Relaxed structures: amorphous Co70B20Ti10

A learned potential made each cell by melting and quenching, and DFT then relaxed it at 0 K.

A cell of the glass, with its volume free (20 B, 70 Co and 10 Ti atoms), relaxed in r2SCAN:
100
Lattice="10.0771 0 0 0 10.0771 0 0 0 10.0771" pbc="T T T"
B 7.571 7.522 0.003
Co 3.554 9.878 0.022
Co 9.56 1.346 0.149
Ti 3.844 7.22 0.128
Co 6.035 6.279 0.224
Co 3.647 2.479 0.445
Co 8.529 9.315 0.583
Co 9.086 3.698 0.977
Co 5.433 1.092 1.087
Ti 6.44 3.83 1.1
Co 0.315 7.433 1.061
Co 8.385 6.065 1.171
Co 1.649 0.946 1.345
Co 4.305 4.802 1.446
Co 7.626 1.674 1.471
B 0.317 9.551 1.482
Co 2.074 5.994 1.554
B 0.506 2.449 1.733
B 0.136 5.405 1.71
Co 2.366 8.586 1.699
Co 6.828 7.869 1.913
Co 4.75 9.131 1.969
B 4.42 2.863 2.292
Co 2.472 3.549 2.284
Co 3.53 0.959 2.69
Co 4.594 6.808 2.672
Co 9.139 8.419 2.697
Co 9.446 0.982 2.81
Co 6.723 5.714 2.808
Co 7.045 9.972 2.838
Co 0.112 3.862 2.992
Co 5.992 2.18 3.215
B 3.121 5.549 3.171
Co 7.869 3.555 3.287
Co 1.198 9.584 3.445
Co 1.658 7.084 3.626
Co 1.426 1.927 3.729
B 5.607 8.294 3.667
Ti 9.375 6.061 3.823
Co 3.501 8.629 3.945
Ti 4.972 4.448 4.093
B 8.589 9.601 4.235
Co 7.457 7.862 4.302
Co 3.655 2.523 4.467
Ti 5.286 0.46 4.567
B 5.779 6.659 4.629
Co 7.771 1.235 4.732
Ti 1.721 4.461 4.661
Co 9.551 2.868 4.935
Co 3.688 6.44 5.04
Co 9.841 8.218 4.975
Co 7.46 5.439 5.063
Co 2.713 0.367 5.179
B 1.641 8.583 5.181
Ti 0.168 0.594 5.667
Ti 7.055 3.294 5.793
Co 5.402 8.335 5.827
Co 1.926 2.45 6.135
Co 1.29 6.535 6.135
B 6.957 7.09 6.093
Co 7.873 9.275 6.267
Co 3.296 4.536 6.434
Co 9.44 4.694 6.354
Co 3.043 8.32 6.431
B 3.867 1.511 6.462
B 4.283 9.907 6.547
Co 4.951 3.09 6.579
Co 5.529 5.731 6.64
Co 8.836 6.983 6.6
Co 6.175 0.859 6.836
B 0.118 2.842 6.836
Co 8.453 1.684 7.069
Co 0.702 8.644 7.284
Co 2.654 0.254 7.742
Co 1.365 4.509 7.724
Co 3.388 6.447 7.718
B 10.072 6.024 7.821
Co 0.626 1.334 8.129
Co 6.881 7.575 8.061
B 6.744 9.508 8.062
Co 2.905 2.719 8.188
Co 4.689 8.723 8.176
Co 6.718 3.037 8.265
Co 8.951 9.785 8.325
B 5.261 6.598 8.461
B 2.667 8.488 8.511
Co 9.408 3.381 8.582
Co 4.814 1.389 8.682
Ti 7.747 5.263 8.688
Ti 4.775 4.349 8.812
Co 1.531 6.919 8.984
Co 9.259 7.544 9.022
Co 7.154 0.972 9.29
B 2.23 1.251 9.495
Co 1.053 9.375 9.626
B 7.969 2.735 9.756
Co 2.622 4.784 9.758
Co 0.178 5.277 9.796
Co 1.243 2.986 10
Co 6.08 9.035 10.033

A cell of the glass, with its volume free (20 B, 70 Co and 10 Ti atoms), relaxed in r2SCAN:
100
Lattice="10.0744 0 0 0 10.0744 0 0 0 10.0744" pbc="T T T"
Co 8.477 0.255 0.099
B 7.42 6.57 0.098
Co 0.567 0.857 0.337
Co 5.062 6.219 0.255
Co 1.949 7.471 0.352
Ti 4.553 0.118 0.51
Co 9.386 4.489 0.701
Co 6.271 8.244 0.682
B 9.904 2.607 0.9
Co 7.08 4.8 1.023
Co 0.026 8.553 1.145
Co 2.868 1.933 1.193
B 8.105 8.732 1.295
Co 5.282 2.51 1.39
B 5.095 4.541 1.375
Co 7.944 2.518 1.491
Co 1.494 3.807 1.62
Co 3.068 5.821 1.69
Co 6.789 0.469 1.9
Co 0.618 6.188 1.94
Co 8.379 6.749 1.955
Co 3.768 8.205 1.95
B 5.514 9.063 2.402
Ti 1.863 9.979 2.388
Co 9.158 0.097 2.528
B 1.976 7.536 2.542
Ti 5.768 6.465 2.615
Co 0.365 1.995 2.697
Co 3.817 3.978 2.848
Co 4.376 0.619 2.908
Co 6.366 3.924 3.075
Ti 8.892 4.248 3.119
Co 7.279 8.533 3.129
B 6.215 1.925 3.218
Co 1.477 4.848 3.649
Co 0.224 8.18 3.604
Co 2.473 2.205 3.67
B 9.69 6.296 3.698
Co 8.315 1.857 3.846
Co 3.538 6.413 4.021
Co 4.903 8.405 4.175
Co 2.473 8.627 4.314
Co 7.711 6.466 4.371
Co 6.321 0.334 4.514
Co 4.656 2.416 4.542
Co 0.851 0.518 4.779
B 6.702 8.21 5.005
Co 0.568 2.873 5.051
Ti 5.308 4.779 5.065
Ti 8.668 9.46 5.093
Co 2.932 4.151 5.174
Co 3.974 0.189 5.257
Co 6.781 2.842 5.274
Co 9.806 5.109 5.305
B 9.558 7.134 5.26
B 8.632 3.528 5.408
Co 1.605 6.506 5.441
Co 2.668 1.924 6.041
Co 5.638 6.783 6.04
B 3.409 5.961 6.129
Co 8.729 1.623 6.163
B 2.253 9.863 6.217
Co 7.622 5.13 6.299
Co 0.729 8.524 6.28
Co 3.489 8.02 6.427
Co 7.886 7.767 6.581
Co 5.646 9.044 6.634
Ti 5.602 1.346 6.865
Co 4.385 3.512 7.138
Co 9.539 3.679 7.225
Ti 1.86 4.403 7.332
B 9.187 9.091 7.429
B 6.07 4.973 7.485
Ti 9.703 6.435 7.464
Ti 0.762 0.982 7.617
Co 7.122 3.12 7.613
Co 3.539 0.247 7.818
Co 7.901 0.455 7.849
B 2.138 8.921 7.827
Co 4.27 5.777 7.878
B 2.782 2.341 7.982
Co 2.042 6.897 7.956
Co 6.339 6.928 8.391
Co 7.983 5.048 8.788
Co 0.408 8.651 8.827
Co 5.995 9.612 8.806
B 10.01 4.571 8.862
Co 4.113 8.072 8.918
Co 8.116 8.284 9.047
Co 4.498 2.1 9.115
Co 8.893 2.498 9.172
Co 1.231 2.942 9.331
Co 5.763 4.084 9.323
B 2.529 1.366 9.353
B 3.209 6.144 9.52
Co 6.704 1.728 9.618
Co 1.435 5.294 9.871
Co 9.574 6.648 9.889
Co 2.325 9.576 9.913
Co 3.531 4.094 10.07

A cell of the glass, with its volume free (20 B, 70 Co and 10 Ti atoms), relaxed in r2SCAN:
100
Lattice="10.0724 0 0 0 10.0724 0 0 0 10.0724" pbc="T T T"
Co 5.377 6.726 0.02
Co 5.037 9.238 0.154
Co 4.513 1.934 0.376
B 8.944 8.489 0.389
Co 4.458 4.796 0.631
B 6.673 2.594 0.699
Co 8.413 1.373 0.799
Co 0.418 9.958 0.763
Co 0.27 7.247 0.885
Co 6.994 4.706 0.987
Co 2.138 5.829 1.19
Co 7.358 9.321 1.24
Co 7.838 6.942 1.389
Co 2.86 3.298 1.545
Co 9.603 5.002 1.481
B 6.032 7.848 1.458
Co 3.124 9.963 1.477
Co 0.366 2.499 1.744
Co 6.022 1.054 1.835
B 2.081 1.524 1.891
Co 3.912 7.408 1.93
Co 5.288 3.351 2.204
B 1.329 4.292 2.303
B 9.35 0.733 2.442
Co 1.738 8.256 2.404
Co 5.795 5.868 2.595
Ti 8.063 2.946 2.652
Co 9.368 8.688 2.723
Co 5.168 9.15 2.765
Co 3.889 1.454 2.995
Co 3.48 5.089 2.993
Co 1.182 0.37 3.2
Co 8.156 5.519 3.231
Co 7.592 0.408 3.413
Ti 0.713 6.308 3.462
B 6.098 2.01 3.658
B 4.734 7.081 3.722
Ti 7.113 8.003 3.701
Co 0.066 4.012 3.824
Co 1.936 2.543 3.96
Co 6.45 4.006 4.091
Co 3.22 9.395 4.056
Co 9.588 1.721 4.276
Co 2.86 7.087 4.422
Co 4.35 3.081 4.546
Co 5.363 0.448 4.619
Co 0.95 8.58 4.662
Co 2.271 4.672 5.004
Co 6.769 6.06 5.049
Co 4.599 5.412 5.059
Co 9.011 6.626 5.267
Co 7.265 1.823 5.426
Co 8.414 4.171 5.399
Co 5.059 8.003 5.383
Ti 8.852 9.44 5.483
B 0.366 5.059 5.613
Co 1.095 0.721 5.801
Co 3.343 1.209 5.785
Co 0.418 3.043 6.121
B 5.237 1.963 6.159
B 9.149 1.534 6.272
Co 2.956 8.779 6.31
Co 6.165 3.835 6.414
Co 0.94 6.932 6.442
B 5.667 6.513 6.638
Co 7.274 7.904 6.562
Co 3.844 3.626 6.746
Co 3.362 6.397 6.712
B 0.871 9.035 6.74
Ti 5.787 9.851 6.888
Co 1.859 4.728 7.348
Co 8.223 2.907 7.425
Co 7.462 5.586 7.384
Co 8.039 0.369 7.534
B 6.456 1.901 7.526
Co 9.662 4.898 7.53
B 8.986 6.991 7.48
Co 2.037 2.348 7.553
B 1.783 8.057 7.875
Co 4.832 7.758 8.007
Co 2.012 0.01 8.117
Co 4.393 1.488 8.054
Co 5.122 5.28 8.097
B 3.965 9.495 8.241
Co 9.85 8.606 8.502
Ti 10.016 1.349 8.649
Co 0.927 6.468 8.823
Co 6.045 3.334 9.004
Co 3.157 6 9.034
Ti 7.16 8.047 8.984
Co 3.442 3.572 9.056
B 6.767 5.426 9.26
Co 6.577 0.928 9.413
Co 8.755 6.175 9.44
B 8.444 9.907 9.52
B 3.476 0.351 9.565
Ti 8.511 3.574 9.699
Ti 1.185 4.112 9.783
Co 2.068 1.667 9.958
Ti 2.572 8.221 9.951

A cell of the glass, with its volume free (20 B, 70 Co and 10 Ti atoms), relaxed in r2SCAN:
100
Lattice="10.0648 0 0 0 10.0648 0 0 0 10.0648" pbc="T T T"
Co 4.496 9.998 -0.001
Co 8.478 7.191 0.208
B 2.783 1.146 0.285
Co 9.333 3.34 0.637
Co 1.965 6.933 0.636
Co 5.104 4.626 0.763
B 3.13 4.927 0.775
B 5.721 6.586 0.833
Co 5.175 2.089 0.997
Co 1.091 0.432 1.332
B 5.035 8.212 1.321
Co 8.217 9.345 1.44
Ti 7.52 5.123 1.497
Co 9.894 5.657 1.578
Co 3.059 8.748 1.745
Ti 7.841 1.919 1.983
Ti 1.129 2.905 2.037
Co 4.006 6.434 1.989
Co 0.302 8.236 2.029
B 6.088 3.497 2.15
Co 5.798 9.927 2.063
B 8.68 7.121 2.24
Co 2.014 5.2 2.33
Co 6.728 7.51 2.319
Ti 3.445 0.947 2.499
Ti 3.813 3.702 2.751
B 9.239 4.127 2.78
B 1.536 9.554 3.036
Co 9.487 0.449 3.215
Co 5.722 5.343 3.299
Co 5.582 2.028 3.449
Co 1.985 7.425 3.472
Co 7.528 3.55 3.647
Ti 4.694 8.017 3.676
Co 8.522 8.409 3.737
Co 1.572 1.336 3.915
Co 8.324 5.905 3.894
Co 0.565 5.287 4.003
B 4.926 0.297 4.108
Co 9.771 2.811 4.209
Co 6.928 10.032 4.19
B 8.055 1.662 4.347
Co 3.189 5.701 4.339
B 10.038 7.164 4.255
Co 2.974 9.445 4.47
Co 2.074 3.602 4.834
Co 0.576 9.14 4.822
Co 6.62 7.304 4.938
Co 4.518 3.845 5.126
B 5.021 5.978 5.119
Co 3.659 1.524 5.305
Co 6.661 4.619 5.374
Co 8.834 0.378 5.828
Co 5.104 9.421 5.804
Ti 6.194 1.742 5.887
Co 1.252 7.118 5.898
Co 8.773 7.807 5.939
Co 3.799 7.395 6.016
Co 8.376 3.001 6.08
B 7.117 9.181 6.077
Ti 10.01 4.868 6.221
Ti 1.02 1.846 6.288
Co 2.673 5.288 6.58
Co 2.181 9.487 6.672
Co 7.72 5.843 6.851
Co 5.099 5.341 7.027
B 0.298 8.708 7.003
B 4.376 0.771 7.07
Co 3.938 3.116 7.233
Co 6.125 7.676 7.306
Co 6.781 3.682 7.629
Co 1.721 3.608 7.882
B 4.237 6.898 7.912
Co 9.764 6.977 7.923
Co 6.112 9.919 7.943
Co 0.254 0.42 7.994
Co 7.792 1.435 7.987
Co 4.02 8.963 7.959
Co 8.332 9.07 8.002
Co 2.163 7.349 8.134
Co 2.801 1.209 8.183
Co 9.506 2.844 8.214
B 1.133 5.555 8.243
B 7.756 7.151 8.396
Co 5.28 1.906 8.628
B 5.155 4.013 8.905
Co 3.474 5.257 8.886
Ti 8.794 4.956 8.987
Co 6.321 5.862 9.097
Co 2.25 9.365 9.532
Co 1.109 2.08 9.638
B 0.362 6.431 9.716
Co 0.131 8.672 9.68
Co 4.086 7.453 9.804
Co 6.437 8.344 9.826
Co 3.337 3.042 9.91
Co 6.977 3.235 9.921
Co 6.841 0.65 10.037
Co 9.157 0.945 10.004
Co 1.319 4.606 10.047
